Relaxed structures: amorphous SiO2/HfO2 with an oxide layer of 75% Lu and 25% Ce

Each slab has the added oxide between SiO2 below and HfO2 above. Learned potentials melted, quenched and relaxed it. DFT then relaxed only its middle, for up to 12 steps.

A slab (Ce2Hf24Lu6O109Si24), relaxed in r2SCAN:
165
Lattice="10.5 0 0 0 10.5 0 0 0 29" pbc="T T F"
O 6.418 1.572 5.23
O 4.098 6.416 5.232
O 6.151 4.342 5.256
O 1.29 6.825 5.276
O 8.534 3.008 5.403
O 9.166 7.465 5.376
O 7.341 9.453 5.537
O 0.769 2.7 5.802
Si 6.956 3.012 5.8
O 6.619 6.899 5.808
O 4.811 10.078 5.795
O 10.021 4.987 5.865
Si 5.498 5.743 5.864
Si 6.309 0.128 5.99
Si 10.364 6.546 6.006
Si 2.75 7.057 5.971
Si 7.791 7.989 6.09
Si 9.867 3.431 6.211
O 2.774 8.665 6.201
O 2.642 0.963 6.26
Si 3.431 10.082 6.624
Si 2.055 2.389 6.759
O 3.116 3.634 6.779
O 6.863 2.955 7.433
O 5.06 5.32 7.37
O 2.64 6.227 7.364
O 6.517 0.387 7.575
O 10.346 6.828 7.617
Si 3.524 4.917 7.723
O 8.091 8.083 7.698
O 9.66 3.035 7.786
O 3.594 10.123 8.231
O 1.585 2.335 8.317
Si 6.589 1.735 8.46
Si 9.029 7.041 8.537
O 8.13 5.674 8.711
O 5.097 2.144 8.974
Si 0.214 2.975 9.041
O 3.675 4.42 9.274
O 1.543 9.063 9.537
O 7.522 1.347 9.728
O 0.303 4.487 9.73
Si 3.137 9.555 9.7
Si 4.914 3.5 9.831
O 9.425 10.06 9.784
O 6.35 4.235 9.899
O 9.685 7.568 9.884
O 4.258 8.403 10.038
Si 7.343 5.458 10.111
Si 0.033 8.94 10.135
O 6.762 9.322 10.058
O 10.211 2.088 10.319
Si 7.928 10.405 10.408
O 6.437 6.754 10.469
Si 5.758 8.24 10.744
O 3.129 0.145 10.932
Si 10.198 4.908 11.216
O 8.556 5.09 11.169
O 4.734 2.993 11.323
O 0.191 8.806 11.746
O 0.328 6.199 11.94
Si 10.401 2.133 11.969
O 8.024 10.433 12.013
O 0.851 0.775 12.149
O 0.16 3.714 12.213
Si 2.489 0.717 12.341
O 5.556 8.321 12.326
O 2.668 2.337 12.55
Si 0.843 7.553 12.627
Si 3.954 3.334 12.679
O 2.419 7.659 12.673
O 3.815 4.896 12.911
O 9.429 1.756 13.198
Lu 4.251 6.917 13.24
Lu 9.7 10.014 13.439
O 2.867 10.378 13.654
O 4.851 2.619 13.834
Ce 6.598 1.016 13.896
O 0.228 8.072 14.041
O 8.123 0.033 14.83
O 7.484 2.703 14.814
O 3.593 7.16 15.205
O 0.39 0.11 15.299
Ce 1.969 9.028 15.316
Lu 9.345 1.813 15.48
O 5.306 0.742 15.654
O 2.702 3.849 15.674
O 6.656 6.65 15.733
Hf 4.242 2.549 15.793
Lu 7.527 4.709 15.83
O 9.67 3.825 16.131
O 5.523 3.909 16.255
Hf 2.842 5.692 16.332
O 1.29 6.994 16.41
O 2.055 9.535 17.417
Hf 6.097 7.297 17.509
O 7.223 8.991 17.586
O 9.542 1.702 17.728
Lu 5.818 0.16 17.831
O 4.353 2.109 17.774
O 4.294 5.823 17.757
O 4.612 8.757 17.75
O 6.954 2.126 17.885
Hf 0.145 3.691 17.874
O 6.985 5.23 17.867
O 9.614 5.62 17.959
O 9.946 8.946 18.011
O 1.479 2.155 18.076
O 1.751 5.036 18.188
Hf 0.372 7.17 18.205
Hf 0.542 0.256 18.262
Hf 5.752 3.651 18.355
Hf 3.301 9.032 19.302
Hf 8.325 8.977 19.349
Hf 8.278 1.894 19.437
O 7.188 7.221 19.368
O 1.969 7.384 19.378
Lu 3.083 1.843 19.454
Hf 8.275 5.496 19.496
Hf 3.242 5.742 19.514
O 7.231 0.175 19.573
O 1.892 0.042 19.698
O 9.761 3.662 19.73
O 4.495 0.176 19.763
O 4.256 3.867 19.827
O 9.738 0.28 19.892
O 7.16 3.709 19.861
O 9.676 7.199 19.958
O 4.432 7.278 19.968
O 3.296 1.992 21.566
O 8.546 1.991 21.569
O 3.296 5.494 21.566
O 8.546 5.492 21.569
O 3.297 8.992 21.566
O 8.546 8.99 21.568
O 0.573 1.989 21.768
O 5.825 1.991 21.764
O 0.574 5.488 21.767
O 5.825 5.49 21.763
O 0.575 8.989 21.765
O 5.824 8.991 21.763
Hf 4.713 3.741 22.049
Hf 4.712 7.241 22.049
Hf 4.713 0.242 22.05
Hf 9.963 0.237 22.053
Hf 9.962 3.738 22.054
Hf 9.962 7.238 22.054
Hf 2.049 1.988 23.153
Hf 7.298 1.989 23.154
Hf 2.05 5.488 23.154
Hf 7.299 5.49 23.154
Hf 2.051 8.987 23.152
Hf 7.298 8.99 23.153
O 3.346 0.24 23.523
O 8.595 0.239 23.526
O 3.345 3.74 23.522
O 8.594 3.741 23.527
O 3.346 7.241 23.525
O 8.595 7.241 23.528
O 0.904 0.237 23.579
O 6.153 0.241 23.576
O 0.904 3.739 23.581
O 6.154 3.742 23.577
O 0.906 7.238 23.578
O 6.154 7.241 23.575

A slab (Ce2Hf24Lu6O109Si24), relaxed in r2SCAN:
165
Lattice="10.5 0 0 0 10.5 0 0 0 29" pbc="T T F"
O 2.559 4.74 5.204
O 4.433 6.752 5.218
O 5.259 4.156 5.273
O 10.474 4.151 5.541
Si 4.066 5.213 5.652
O 2.59 8.597 5.65
O 5.133 9.379 5.713
O 5.955 1.586 5.758
O 10.284 9.016 5.928
O 7.864 3.404 5.951
Si 6.244 3.152 6.138
Si 4.122 8.143 6.057
Si 1.242 4.993 6.155
O 0.971 6.608 6.187
O 7.634 10.082 6.215
Si 6.064 0.06 6.372
Si 1.165 8.214 6.358
Si 9.262 3.897 6.616
Si 8.955 9.348 6.854
O 3.843 5.244 7.25
O 9.126 5.378 7.257
O 8.441 7.936 7.428
O 5.896 3.523 7.684
O 1.379 4.453 7.707
O 4.256 7.725 7.655
O 9.848 2.943 7.83
O 5.434 0.229 7.872
O 1.408 8.662 7.891
O 6.817 6.023 8.031
Si 8.358 6.497 8.108
O 9.446 10.3 8.068
Si 3.867 6.323 8.444
Si 6.134 4.733 8.745
Si 0.545 3.571 8.804
O 1.52 2.404 9.225
Si 5.789 0.16 9.44
O 4.842 5.466 9.442
O 2.614 6.773 9.357
Si 1.777 8.172 9.382
O 7.378 0.632 9.616
Si 8.838 10.434 9.587
O 8.82 6.564 9.66
O 4.846 1.421 9.933
O 7.11 4.214 9.923
O 10.459 4.332 10.125
O 2.507 9.407 10.107
O 0.496 7.808 10.296
O 5.436 9.361 10.261
O 8.643 9.025 10.356
Lu 1.603 0.875 10.51
O 9.879 0.714 10.608
Si 9.428 7.65 10.709
Si 4.77 1.995 11.413
O 3.33 2.709 11.5
Si 7.21 3.932 11.508
O 8.675 3.026 11.64
Si 10.157 3.834 11.634
O 6.024 2.889 11.824
Lu 4.006 9.077 11.811
O 0.837 2.738 12.061
O 9.448 7.338 12.28
O 4.882 0.67 12.393
O 2.243 0.345 12.455
O 7.207 5.125 12.539
Hf 9.05 1.012 12.624
Si 2.325 3.369 12.628
O 2.3 4.947 12.617
O 10.071 4.93 12.755
O 4.629 7.504 12.899
O 1.932 8.433 12.979
Lu 1.019 6.551 13.092
O 7.299 0.549 13.279
Si 1.423 9.885 13.434
O 10.297 10.167 13.428
Si 5.783 0.807 13.781
Lu 8.499 6.034 13.927
O 2.756 2.733 14.04
O 9.429 2.122 14.123
O 5.389 2.253 14.351
Lu 4.933 6.503 14.614
O 5.23 10.113 14.708
Si 4.063 2.986 15.011
O 1.767 10.16 15.017
O 0.234 6.765 15.072
O 4.357 4.533 15.186
O 8.693 4.467 15.275
O 6.984 6.993 15.309
Si 8.973 2.933 15.474
O 3.751 7.769 15.883
Lu 10.415 0.215 16.09
O 7.689 2.114 16.07
Ce 3.706 9.929 16.155
O 3.739 2.055 16.314
O 10.276 2.49 16.384
O 9.549 8.835 16.712
Hf 0.342 7.306 16.95
Ce 7.241 7.499 17.337
O 1.994 8.677 17.531
O 5.265 8.805 17.619
O 1.407 0.64 17.691
O 9.208 6.326 17.729
O 1.972 6.103 17.781
O 5.352 6.21 17.758
O 5.438 0.839 17.866
O 9.07 0.752 17.93
Hf 7.27 1.991 17.992
Hf 3.61 7.393 18.034
O 2.01 3.201 18.15
Hf 3.901 2.375 18.349
Hf 0.168 2.322 18.388
O 5.793 3.375 18.35
O 8.638 3.371 18.528
O 7.326 8.895 19.145
Hf 1.785 9.949 19.328
Hf 1.952 4.859 19.42
Hf 5.41 5.054 19.408
Hf 9.165 5.139 19.429
O 0.12 8.89 19.416
Hf 5.461 9.996 19.352
O 3.631 8.946 19.471
Hf 9.009 9.998 19.489
O 0.23 3.793 19.748
O 3.772 3.845 19.728
O 3.672 0.969 19.782
O 7.257 5.937 19.79
O 3.728 6.301 19.833
O 0.224 0.946 19.942
O 7.202 0.912 19.855
O 0.3 6.224 19.936
O 1.977 5.048 21.532
O 5.478 5.048 21.532
O 8.979 5.048 21.531
O 1.978 10.297 21.533
O 5.477 10.297 21.533
O 8.98 10.297 21.534
O 1.978 2.322 21.726
O 5.478 2.323 21.728
O 8.976 2.323 21.725
O 1.977 7.574 21.724
O 5.478 7.574 21.727
O 8.977 7.574 21.725
Hf 0.226 1.208 22.015
Hf 3.727 1.208 22.016
Hf 7.227 1.208 22.017
Hf 0.227 6.458 22.014
Hf 3.727 6.459 22.014
Hf 7.227 6.459 22.015
Hf 1.978 3.794 23.115
Hf 5.478 3.795 23.115
Hf 8.977 3.795 23.115
Hf 1.978 9.044 23.116
Hf 5.479 9.044 23.117
Hf 8.979 9.044 23.117
O 0.227 2.647 23.538
O 3.728 2.647 23.541
O 7.227 2.646 23.544
O 0.227 5.089 23.488
O 3.727 5.088 23.488
O 7.229 5.088 23.488
O 0.228 7.896 23.54
O 3.727 7.896 23.54
O 7.228 7.896 23.542
O 0.228 10.339 23.491
O 3.728 10.338 23.491
O 7.227 10.337 23.491

A slab (Ce2Hf24Lu6O109Si24), relaxed in r2SCAN:
165
Lattice="10.5 0 0 0 10.5 0 0 0 29" pbc="T T F"
O 8.712 0.802 5.23
O 0.924 1.578 5.345
O 3.571 0.845 5.397
O 3.072 6.178 5.386
O 9.361 3.34 5.472
O 2.744 3.464 5.486
O 6.132 10.405 5.628
O 8.337 8.736 5.671
Si 9.87 1.815 5.81
O 0.664 5.128 5.793
Si 2.43 1.911 5.914
O 8.807 6.131 5.881
O 4.128 8.732 5.856
Si 2.249 4.91 6.034
Si 7.721 10.218 5.974
Si 9.651 4.77 6.216
Si 4.583 10.281 6.155
Si 3.612 7.319 6.442
Si 8.448 7.494 6.712
O 4.711 6.505 7.32
O 9.931 1.533 7.413
O 7.008 7.413 7.406
O 2.51 1.845 7.541
O 2.352 7.602 7.452
O 7.852 10.403 7.586
O 2.392 4.998 7.659
O 4.439 0.126 7.758
O 9.295 4.494 7.788
O 9.434 7.773 7.99
O 7.606 2.42 8.082
O 6.715 4.896 8.17
Si 6.062 6.389 8.181
Si 8.604 1.15 8.267
Si 7.96 3.932 8.541
Si 2.115 6.365 8.491
Si 3.667 1.329 8.56
O 4.771 2.489 8.936
O 0.601 6.335 9.114
Si 9.944 7.407 9.46
O 5.893 6.893 9.691
O 2.922 0.581 9.775
O 8.831 0.881 9.833
O 3.009 6.299 9.863
O 8.143 4.109 10.116
O 8.557 7.008 10.221
O 0.112 8.515 10.457
Si 7.059 7.513 10.613
O 6.835 9.131 10.598
Ce 6.16 0.633 10.752
Si 9.06 1.57 11.311
O 1.986 4.265 11.309
Si 2.785 0.404 11.352
O 10.228 2.67 11.364
Si 2.658 5.794 11.389
O 2.247 9.42 11.623
O 7.572 2.162 11.688
Si 1.016 8.364 11.823
O 4.315 0.527 11.94
O 1.421 6.769 11.94
O 1.958 1.613 12.021
O 6.816 6.675 12.007
Si 1.189 3.061 12.056
Lu 7.526 4.443 12.065
O 9.232 0.268 12.242
O 3.834 5.985 12.435
O 6.686 10.477 13.012
O 8.291 8.414 13.164
O 0.403 8.649 13.26
Si 8.234 10.018 13.326
O 5.841 4.189 13.358
O 8.662 5.76 13.492
Si 7.579 7.002 13.483
O 0.871 3.484 13.563
Lu 4.837 0.579 14.107
O 3.961 2.531 14.444
Lu 4.512 6.098 14.454
Ce 0.521 5.93 14.591
O 6.44 7.037 14.57
Si 5.416 3.307 14.65
O 2.915 9.833 14.659
O 8.855 10.433 14.751
O 6.462 2.068 14.868
O 2.449 5.359 14.903
Lu 0.611 9.667 15.076
Lu 1.865 2.98 15.407
O 5.252 4.408 15.824
O 0.605 1.184 15.865
O 0.359 7.714 15.898
O 0.192 4.34 15.963
Lu 8.162 1.481 16.107
O 4.305 8.016 16.099
Si 3.575 9.487 16.128
O 4.705 0.203 16.182
O 2.329 9.616 17.204
O 7.398 10.468 17.352
O 6.837 2.6 17.599
O 1.611 2.77 17.646
O 9.447 2.489 17.687
O 6.679 6.035 17.678
O 9.991 9.664 17.711
O 4.302 2.564 17.781
O 4.152 5.917 17.79
O 1.451 6.024 17.787
O 9.443 6.096 17.814
Hf 0.407 0.998 17.934
Hf 5.351 7.568 17.916
Hf 5.529 4.308 17.974
Hf 0.258 7.695 17.978
Hf 5.576 0.908 18.083
Hf 0.265 4.396 18.064
O 4.778 9.515 18.26
O 7.051 8.069 19.059
Hf 8.273 9.74 19.139
Hf 8.048 6.18 19.227
O 1.833 0.774 19.311
Hf 2.941 2.629 19.285
Hf 8.113 2.62 19.315
Hf 2.828 6.041 19.305
O 1.778 7.971 19.331
Hf 3.05 9.583 19.3
O 6.981 4.342 19.47
O 6.988 0.868 19.626
O 1.714 4.306 19.592
O 9.582 0.896 19.674
O 4.275 4.302 19.714
O 9.498 4.29 19.696
O 4.273 7.646 19.717
O 9.498 7.891 19.676
O 4.278 0.925 19.754
O 3.123 2.586 21.383
O 8.377 2.604 21.382
O 3.128 6.075 21.388
O 8.38 6.104 21.381
O 3.122 9.598 21.392
O 8.374 9.593 21.39
O 0.4 2.597 21.584
O 5.652 2.595 21.57
O 0.407 6.098 21.581
O 5.653 6.091 21.572
O 0.401 9.595 21.596
O 5.647 9.596 21.586
Hf 4.531 0.847 21.872
Hf 9.788 0.847 21.875
Hf 4.532 4.342 21.866
Hf 9.787 4.35 21.868
Hf 4.539 7.841 21.87
Hf 9.787 7.845 21.879
Hf 1.871 2.593 22.971
Hf 7.116 2.599 22.962
Hf 1.871 6.089 22.973
Hf 7.121 6.095 22.963
Hf 1.872 9.593 22.98
Hf 7.119 9.597 22.971
O 3.162 0.846 23.348
O 8.407 0.853 23.337
O 3.161 4.333 23.343
O 8.408 4.354 23.333
O 3.163 7.837 23.337
O 8.411 7.846 23.346
O 0.721 0.848 23.405
O 5.969 0.852 23.395
O 0.718 4.348 23.4
O 5.966 4.346 23.392
O 0.723 7.839 23.41
O 5.972 7.843 23.394

A slab (Ce2Hf24Lu6O109Si24), relaxed in r2SCAN:
165
Lattice="10.5 0 0 0 10.5 0 0 0 29" pbc="T T F"
O 4.519 5.859 5.075
O 6.736 7.377 5.214
O 4.384 8.617 5.177
O 4.951 3.143 5.41
O 5.227 0.574 5.612
O 8.844 5.83 5.553
Si 5.155 7.275 5.598
O 8.979 3.137 5.752
O 2.621 10.382 5.864
O 0.638 4.596 6.009
Si 4.517 4.554 6.066
Si 8.043 7.101 6.149
Si 4.161 9.939 6.084
O 9.036 8.365 6.211
O 8.569 0.456 6.258
O 1.422 2.11 6.319
Si 9.541 4.578 6.268
Si 5.426 1.963 6.427
Si 8.461 1.982 6.773
O 3.075 4.313 6.76
Si 1.598 0.597 6.9
Si 1.624 3.633 6.873
O 6.899 2.22 6.992
Si 9.264 9.726 7.048
O 0.322 10.137 7.092
O 5.689 4.797 7.173
O 5.017 7.252 7.225
O 7.51 6.721 7.647
O 4.37 9.854 7.723
O 4.508 1.939 7.781
O 9.303 4.631 7.902
Si 6.006 6.187 7.946
O 9.339 2.092 8.155
O 2.257 0.732 8.378
O 1.1 3.578 8.427
O 8.564 9.489 8.515
Si 3.866 0.668 8.564
Si 10.008 3.449 8.787
O 5.673 6.164 9.511
Si 8.62 8.81 9.995
O 4.126 0.886 10.134
O 10.137 8.189 10.113
O 7.695 7.527 10.281
O 10.086 3.247 10.416
Si 6.16 7.186 10.695
O 5.389 8.629 10.79
O 2.078 7.337 11.034
O 8.195 9.989 11.002
O 2.061 2.415 11.213
Si 0.757 8.315 11.253
Si 3.486 1.646 11.462
Lu 9 1.321 11.57
Si 0.814 3.38 11.616
O 0.843 9.826 11.742
O 7.199 2.317 11.796
O 1.236 4.914 11.818
O 4.555 2.827 11.858
O 5.992 6.495 12.117
Si 1.712 6.382 12.351
O 3.584 0.461 12.541
Ce 5.581 9.915 12.45
Si 5.936 2.68 12.71
O 0.41 7.407 12.694
O 10.492 2.741 12.832
O 9.26 0.559 13.46
O 6.065 4.049 13.633
O 2.759 6.249 13.558
O 5.788 1.478 13.791
Lu 0.452 9.637 13.839
Lu 5.014 6.335 13.901
O 7.056 9.415 13.9
O 4.537 8.531 13.994
O 8.641 3.845 14.527
Hf 9.742 2.092 14.695
O 0.889 0.891 14.893
Si 7.145 4.268 14.867
O 2.087 8.732 15.004
O 6.973 5.879 15.097
O 9.384 8.834 15.115
Si 3.654 9.109 15.23
Si 7.955 9.671 15.222
O 3.926 0.131 15.744
O 7.945 0.739 15.709
O 4.114 5.401 15.686
O 0.246 6.18 15.793
Lu 2.292 6.633 15.927
Lu 5.733 1.464 15.952
Ce 8.883 6.716 15.975
O 0.327 2.997 16.224
O 6.714 3.423 16.183
Lu 2.193 1.516 16.375
O 3.895 2.899 16.439
O 7.295 8.706 16.425
O 3.982 8.106 16.503
Si 3.998 4.431 16.982
O 2.63 5.105 17.681
O 8.743 4.938 17.816
O 1.914 10.231 17.941
O 5.267 4.728 18.033
O 5.899 1.857 18.071
Hf 0.046 3.471 18.148
O 1.835 7.611 18.097
O 9.121 7.569 18.117
O 8.87 2.359 18.176
O 9.101 10.087 18.219
O 1.772 2.409 18.252
Hf 7.134 3.504 18.339
Hf 3.571 8.937 18.346
O 5.47 9.676 18.288
Hf 7.377 8.987 18.473
Hf 0.266 8.968 18.644
O 0.293 5.107 19.409
Hf 2.066 6.084 19.566
Hf 8.925 6.142 19.571
Hf 5.414 0.873 19.73
Hf 8.979 1.027 19.732
Hf 2.045 1.129 19.74
O 3.917 7.477 19.741
O 7.178 4.972 19.825
Hf 5.298 5.846 19.826
O 7.164 7.509 19.887
O 3.606 10.251 19.883
O 7.269 10.346 19.973
O 0.318 10.355 20.043
O 0.118 2.406 20.126
O 0.204 7.58 20.142
O 3.792 2.2 20.19
O 7.213 2.372 20.162
O 3.615 5.011 20.208
O 1.977 1.202 21.799
O 5.469 1.199 21.8
O 8.963 1.199 21.8
O 1.973 6.458 21.774
O 5.466 6.453 21.778
O 8.965 6.454 21.775
O 1.973 3.728 21.984
O 5.469 3.726 21.994
O 8.969 3.725 21.989
O 1.975 8.985 21.972
O 5.478 8.982 21.975
O 8.973 8.983 21.973
Hf 0.221 2.613 22.281
Hf 3.72 2.61 22.286
Hf 7.218 2.612 22.287
Hf 0.224 7.868 22.252
Hf 3.725 7.865 22.254
Hf 7.223 7.864 22.256
Hf 1.972 5.206 23.363
Hf 5.469 5.206 23.37
Hf 8.97 5.206 23.365
Hf 1.976 10.444 23.376
Hf 5.476 10.444 23.379
Hf 8.974 10.443 23.378
O 0.22 6.498 23.724
O 3.718 6.498 23.731
O 7.218 6.498 23.733
O 0.223 1.239 23.751
O 3.722 1.238 23.76
O 7.218 1.24 23.761
O 0.223 4.058 23.799
O 3.717 4.056 23.806
O 7.221 4.058 23.804
O 0.225 9.296 23.79
O 3.727 9.294 23.79
O 7.227 9.295 23.795

A slab (Ce2Hf24Lu6O109Si24), relaxed in r2SCAN:
165
Lattice="10.5 0 0 0 10.5 0 0 0 29" pbc="T T F"
O 7.79 6.24 5.171
O 4.939 6.402 5.223
O 10.41 6.859 5.161
O 6.233 4.165 5.396
O 9.533 4.225 5.501
O 2.525 7.428 5.546
O 0.733 9.463 5.532
O 2.498 0.951 5.711
Si 6.339 5.727 5.726
O 10.414 1.648 5.817
O 7.831 2.153 5.793
Si 9.263 5.832 5.753
Si 0.988 7.881 5.881
O 5.089 1.95 5.955
Si 1.001 0.464 6.159
Si 9.294 2.764 6.227
Si 6.422 2.822 6.263
Si 3.802 6.824 6.338
Si 3.625 1.691 6.622
O 2.949 3.075 7.109
O 6.349 5.993 7.333
O 4.55 7.909 7.303
O 3.467 5.588 7.371
O 9.305 6.053 7.378
O 0.857 7.606 7.484
O 1.061 4.887 7.72
O 0.977 0.293 7.765
O 7.126 8.416 7.808
O 3.947 0.714 7.856
O 9.174 3.035 7.85
O 6.599 3.22 7.85
Si 2.572 4.368 7.983
Si 5.906 7.375 8.038
Si 0.24 6.236 8.114
O 9.079 9.995 8.496
O 6.504 0.295 8.601
Si 7.905 3.385 8.828
Si 7.565 9.588 8.827
Si 4.938 0.384 9.12
Si 0.088 10.38 9.059
O 7.797 4.918 9.445
O 5.74 6.846 9.547
O 2.43 4.167 9.593
O 0.413 6.097 9.742
O 4.394 9.554 9.82
O 10.481 1.229 9.974
O 0.832 9.314 9.964
O 8.162 2.468 10.136
O 5.009 1.562 10.272
Si 6.631 5.697 10.262
O 7.452 9.09 10.392
Si 1.156 4.793 10.457
Si 9.645 2.285 10.806
O 10.436 3.741 10.828
O 5.663 4.538 10.822
Lu 2.654 9.458 10.985
O 7.222 6.594 11.515
Si 7.615 8.172 11.686
Si 4.519 1.369 11.817
O 3.033 0.822 11.861
O 1.838 5.168 11.854
O 9.182 8.162 12.11
O 9.446 1.958 12.374
Si 5.696 4.088 12.375
O 4.628 2.862 12.543
O 5.607 0.465 12.668
O 2.847 8.491 12.813
O 7.181 4.042 12.965
O 6.731 8.634 13.019
O 4.987 5.271 13.256
Lu 9.292 3.883 13.454
O 0.757 7.039 13.504
Si 9.697 7.445 13.488
Ce 2.81 4.623 13.665
O 8.863 6.09 13.771
Si 6.155 9.996 13.828
Si 2.126 7.761 14.009
Ce 9.564 0.524 14.327
Lu 6.731 6.071 14.258
O 0.767 4.174 14.448
O 0.767 1.508 14.62
O 9.537 8.619 14.579
O 3.116 6.603 14.658
O 7.353 0.106 14.768
O 8.706 2.582 15.009
O 5.12 9.701 15.03
O 1.881 8.593 15.4
O 3.101 3.56 15.5
O 6.769 4.678 15.842
O 5.948 7.176 15.903
Hf 1.106 2.933 16.002
Lu 4.038 8.217 16.06
O 10.005 10.457 16.438
Lu 10.466 8.243 16.484
O 2.531 1.379 16.66
Hf 7.822 3.158 16.739
O 5.801 2.072 16.765
Lu 6.46 0.027 16.891
O 9.06 6.703 16.879
O 9.903 3.673 17.035
Hf 3.989 2.776 17.235
Hf 6.158 5.9 17.47
O 8.05 1.444 17.84
O 1.945 3.888 17.789
O 4.625 4.613 17.847
O 4.4 9.72 17.804
O 4.234 7.092 17.88
O 8.089 9.297 17.945
O 1.075 6.519 18.052
O 7.7 4.649 18.227
Hf 9.637 5.391 18.217
O 1.009 9.255 18.177
Hf 9.563 0.262 18.327
Hf 2.526 0.279 18.359
Hf 2.887 5.657 18.541
O 0.725 1.35 18.87
O 3.36 1.962 19.025
O 6.428 7.043 19.18
Hf 4.565 8.422 19.568
Hf 1.367 3.109 19.678
O 9.598 6.999 19.661
Hf 0.927 7.957 19.719
Hf 7.948 8.275 19.676
O 10.287 4.277 19.889
O 2.813 7.159 19.928
O 2.776 4.496 20.14
O 6.282 9.477 20.096
O 9.747 9.594 20.072
O 2.947 9.692 20.069
O 1.123 3.164 21.751
O 4.621 3.163 21.751
O 8.122 3.163 21.753
O 1.12 8.414 21.753
O 4.622 8.414 21.755
O 8.122 8.414 21.755
O 1.123 0.439 21.947
O 4.625 0.438 21.947
O 1.125 5.689 21.945
O 4.622 5.688 21.948
O 8.122 0.438 21.952
O 8.123 5.687 21.951
Hf 2.873 4.574 22.236
Hf 6.371 4.575 22.236
Hf 9.874 4.575 22.236
Hf 2.873 9.826 22.236
Hf 6.372 9.825 22.241
Hf 9.873 9.824 22.239
Hf 1.124 1.911 23.334
Hf 4.623 1.909 23.335
Hf 8.123 1.91 23.336
Hf 1.124 7.159 23.335
Hf 4.622 7.159 23.337
Hf 8.124 7.159 23.337
O 2.872 3.203 23.708
O 6.369 3.202 23.707
O 9.873 3.201 23.706
O 9.873 8.449 23.709
O 2.869 8.453 23.706
O 6.372 8.452 23.712
O 2.874 0.763 23.761
O 6.372 0.762 23.766
O 9.873 0.762 23.762
O 2.873 6.012 23.764
O 6.371 6.013 23.761
O 9.876 6.01 23.761
